Relaxed structures: P21/m HfSe3(001) on Pnma CaSc2O4(001)

3 cells of HfSe3(001) on 2 of CaSc2O4(001), with [1-10] along [010]; the film is strained by +2.7% and −4.1% in the plane and +0.8% along its normal. The learned potential PET-MAD placed the film on the substrate, for up to three pairs of terminations. DFT then relaxed up to 6 Å on each side of the interface, with the rest of the substrate held and the rest of the film rigid, and the same atoms of each slab alone.

The interface (16 Ca, 18 Hf, 64 O, 32 Sc and 54 Se atoms), relaxed in r2SCAN+rVV10:
184
Lattice="6.2789 0 0 0 9.4215 0 0 0 64" pbc="T T F"
O 2.358 0.22 7.691
O 5.497 0.22 7.691
O 0.786 6.764 8.272
O 3.925 6.764 8.272
Ca 2.357 2.308 8.447
Ca 5.496 2.308 8.447
Sc 0.788 8.822 8.603
Sc 3.927 8.822 8.603
Sc 2.356 5.635 8.749
Sc 5.495 5.635 8.749
O 0.786 4.053 8.801
O 3.926 4.053 8.801
O 0.786 1.339 9.796
O 3.926 1.339 9.796
O 2.355 8.338 10.221
O 5.494 8.338 10.221
O 2.356 5.462 10.741
O 5.495 5.462 10.741
Sc 2.356 0.749 11.144
Sc 5.496 0.749 11.144
Sc 0.787 4.044 11.151
Sc 3.926 4.044 11.151
Ca 0.785 7.195 11.536
Ca 3.925 7.195 11.536
O 2.355 2.816 11.83
O 5.495 2.816 11.83
O 0.786 0.238 12.355
O 3.926 0.238 12.355
O 0.785 4.907 13.043
O 3.924 4.907 13.043
O 2.355 7.46 13.526
O 5.494 7.46 13.526
Ca 0.785 2.409 13.742
Ca 3.924 2.409 13.742
Sc 0.785 8.754 14.196
Sc 3.924 8.754 14.196
Sc 2.355 5.465 14.253
Sc 5.494 5.465 14.253
O 2.355 0.754 14.597
O 5.494 0.754 14.597
O 2.355 3.539 15.18
O 5.494 3.539 15.18
O 0.785 5.883 15.703
O 3.924 5.883 15.703
O 0.785 8.667 16.286
O 3.924 8.667 16.286
Sc 0.785 3.957 16.63
Sc 3.924 3.957 16.63
Sc 2.355 0.668 16.687
Sc 5.494 0.668 16.687
Ca 2.355 7.013 17.141
Ca 5.494 7.013 17.141
O 0.785 1.962 17.357
O 3.924 1.962 17.357
O 2.355 4.515 17.84
O 5.494 4.515 17.84
O 2.355 9.226 18.595
O 5.494 9.226 18.595
O 0.785 6.673 19.077
O 3.924 6.673 19.077
Ca 2.355 2.302 19.293
Ca 5.494 2.302 19.293
Sc 2.355 5.378 19.748
Sc 5.494 5.378 19.748
Sc 0.785 8.667 19.805
Sc 3.924 8.667 19.805
O 0.785 3.956 20.149
O 3.924 3.956 20.149
O 0.785 1.172 20.732
O 3.924 1.172 20.732
O 2.355 8.25 21.254
O 5.494 8.25 21.254
O 2.355 5.465 21.838
O 5.494 5.465 21.838
Sc 2.355 0.754 22.182
Sc 5.494 0.754 22.182
Sc 0.785 4.043 22.238
Sc 3.924 4.043 22.238
Ca 0.785 7.119 22.693
Ca 3.924 7.119 22.693
O 2.355 2.749 22.909
O 5.494 2.749 22.909
O 0.785 0.196 23.391
O 3.924 0.196 23.391
O 0.781 4.958 24.08
O 3.922 4.96 24.079
O 2.351 7.512 24.614
O 5.492 7.513 24.619
Ca 0.782 2.446 24.872
Ca 3.922 2.444 24.868
Sc 2.352 5.461 25.282
Sc 5.49 5.462 25.285
Sc 0.783 8.747 25.295
Sc 3.919 8.745 25.295
O 2.354 0.738 25.703
O 5.488 0.735 25.702
O 2.352 3.604 26.185
O 5.489 3.607 26.186
O 0.782 6.001 26.661
O 3.916 6.004 26.661
O 0.784 8.72 27.578
O 3.912 8.714 27.589
Sc 5.49 0.841 27.706
Sc 2.354 0.851 27.71
Sc 3.916 4.045 27.746
Sc 0.78 4.044 27.752
Ca 2.342 6.949 28.049
Ca 5.494 6.974 28.043
O 0.777 2.005 28.129
O 3.931 2.012 28.14
O 2.347 4.803 28.72
O 5.49 4.856 28.718
Se 0.577 7.312 31.143
Se 2.664 1.046 31.157
Se 0.512 3.017 31.237
Se 4.725 9.287 31.189
Se 4.744 4.203 31.318
Se 2.654 6.154 31.289
Hf 4.749 2.046 32.829
Hf 0.532 5.147 32.841
Hf 2.637 8.333 32.834
Se 0.549 0.464 33.85
Se 2.639 3.598 33.857
Se 4.736 6.751 33.857
Se 3.692 0.462 34.788
Se 5.781 3.594 34.813
Se 1.59 6.75 34.784
Hf 1.596 2.031 35.818
Hf 3.689 5.172 35.818
Hf 5.782 8.312 35.818
Se 5.822 1.081 37.419
Se 3.642 3 37.433
Se 1.636 4.222 37.419
Se 5.735 6.14 37.433
Se 3.729 7.362 37.419
Se 1.549 9.281 37.433
Se 3.733 0.578 40.701
Se 1.721 1.788 40.704
Se 5.826 3.719 40.701
Se 3.814 4.928 40.704
Se 1.64 6.859 40.701
Se 5.907 8.069 40.704
Hf 3.772 2.752 42.315
Hf 5.864 5.893 42.315
Hf 1.679 9.033 42.315
Se 5.87 1.182 43.34
Se 1.684 4.323 43.34
Se 3.777 7.463 43.34
Se 2.728 1.179 44.275
Se 4.821 4.319 44.275
Se 0.635 7.46 44.275
Hf 0.638 2.75 45.304
Hf 2.731 5.891 45.304
Hf 4.824 9.031 45.304
Se 0.59 0.578 46.919
Se 4.863 1.8 46.905
Se 2.683 3.719 46.919
Se 0.677 4.941 46.905
Se 4.776 6.859 46.919
Se 2.77 8.081 46.905
Se 2.774 1.297 50.187
Se 0.763 2.507 50.189
Se 4.867 4.438 50.187
Se 2.856 5.647 50.189
Se 0.681 7.578 50.187
Se 4.949 8.788 50.189
Hf 0.72 0.331 51.8
Hf 2.813 3.471 51.8
Hf 4.906 6.612 51.8
Se 4.908 1.901 52.83
Se 0.722 5.042 52.83
Se 2.815 8.182 52.83
Se 1.766 1.901 53.759
Se 3.859 5.041 53.759
Se 5.952 8.181 53.759
Hf 3.859 0.334 54.8
Hf 5.952 3.474 54.8
Hf 1.766 6.615 54.8
Se 5.888 1.259 56.398
Se 3.917 2.563 56.385
Se 1.703 4.4 56.398
Se 6.011 5.704 56.385
Se 3.796 7.54 56.398
Se 1.825 8.845 56.385

The strained slab of P21/m HfSe3(001) alone (18 Hf and 54 Se atoms), relaxed in r2SCAN+rVV10:
72
Lattice="6.2789 0 0 0 9.4215 0 0 0 38.4" pbc="T T F"
Se 2.651 1.054 6.623
Se 0.46 2.952 6.61
Se 4.744 4.195 6.624
Se 2.552 6.093 6.61
Se 0.559 7.335 6.623
Se 4.646 9.233 6.611
Hf 4.698 2.001 8.226
Hf 0.512 5.141 8.226
Hf 2.605 8.282 8.226
Se 0.512 0.43 9.246
Se 2.605 3.571 9.246
Se 4.698 6.711 9.246
Se 3.651 0.43 10.184
Se 5.744 3.571 10.184
Se 1.558 6.711 10.184
Hf 1.558 1.999 11.209
Hf 3.651 5.139 11.209
Hf 5.744 8.28 11.209
Se 5.784 1.049 12.81
Se 3.604 2.967 12.824
Se 1.598 4.189 12.81
Se 5.697 6.108 12.824
Se 3.691 7.33 12.81
Se 1.511 9.248 12.824
Se 3.695 0.545 16.093
Se 1.683 1.755 16.095
Se 5.788 3.686 16.093
Se 3.776 4.895 16.095
Se 1.602 6.826 16.093
Se 5.869 8.036 16.095
Hf 3.733 2.72 17.706
Hf 5.827 5.86 17.706
Hf 1.641 9.001 17.706
Se 5.832 1.149 18.731
Se 1.646 4.29 18.731
Se 3.739 7.431 18.731
Se 2.69 1.146 19.667
Se 4.783 4.287 19.667
Se 0.597 7.427 19.667
Hf 0.6 2.718 20.695
Hf 2.693 5.858 20.695
Hf 4.786 8.999 20.695
Se 0.552 0.546 22.31
Se 4.825 1.768 22.296
Se 2.645 3.686 22.31
Se 0.639 4.908 22.296
Se 4.738 6.827 22.31
Se 2.732 8.049 22.296
Se 2.736 1.264 25.578
Se 0.725 2.474 25.581
Se 4.829 4.405 25.578
Se 2.818 5.614 25.581
Se 0.644 7.545 25.578
Se 4.911 8.755 25.581
Hf 0.682 0.298 27.191
Hf 2.775 3.439 27.191
Hf 4.868 6.579 27.191
Se 4.87 1.869 28.221
Se 0.684 5.009 28.221
Se 2.777 8.15 28.221
Se 1.728 1.868 29.15
Se 3.821 5.008 29.15
Se 5.914 8.149 29.15
Hf 3.821 0.301 30.192
Hf 5.914 3.442 30.192
Hf 1.728 6.582 30.192
Se 5.851 1.226 31.789
Se 3.88 2.531 31.776
Se 1.665 4.367 31.789
Se 5.973 5.671 31.776
Se 3.757 7.508 31.789
Se 1.786 8.812 31.776
